Relaxed crystal structures

LiRu8Si16 (C2/m), no spin, relaxed in r2SCAN:
{"group": "C2/m", "cell": {"a": 8.141, "b": 10.207, "c": 8.252, "beta": 89.72}, "sites": [["Ru", "4g", 0, 0.2214, 0], ["Ru", "4h", 0, 0.2827, 0.5], ["Ru", "4i", 0.1933, 0, 0.1854], ["Ru", "4i", 0.308, 0, 0.686], ["Si", "8j", 0.0457, 0.1264, 0.7261], ["Si", "8j", 0.4487, 0.1297, 0.2344], ["Si", "8j", 0.2232, 0.1275, 0.4481], ["Si", "8j", 0.2672, 0.1319, 0.9426], ["Li", "2b", 0, 0.5, 0]]}
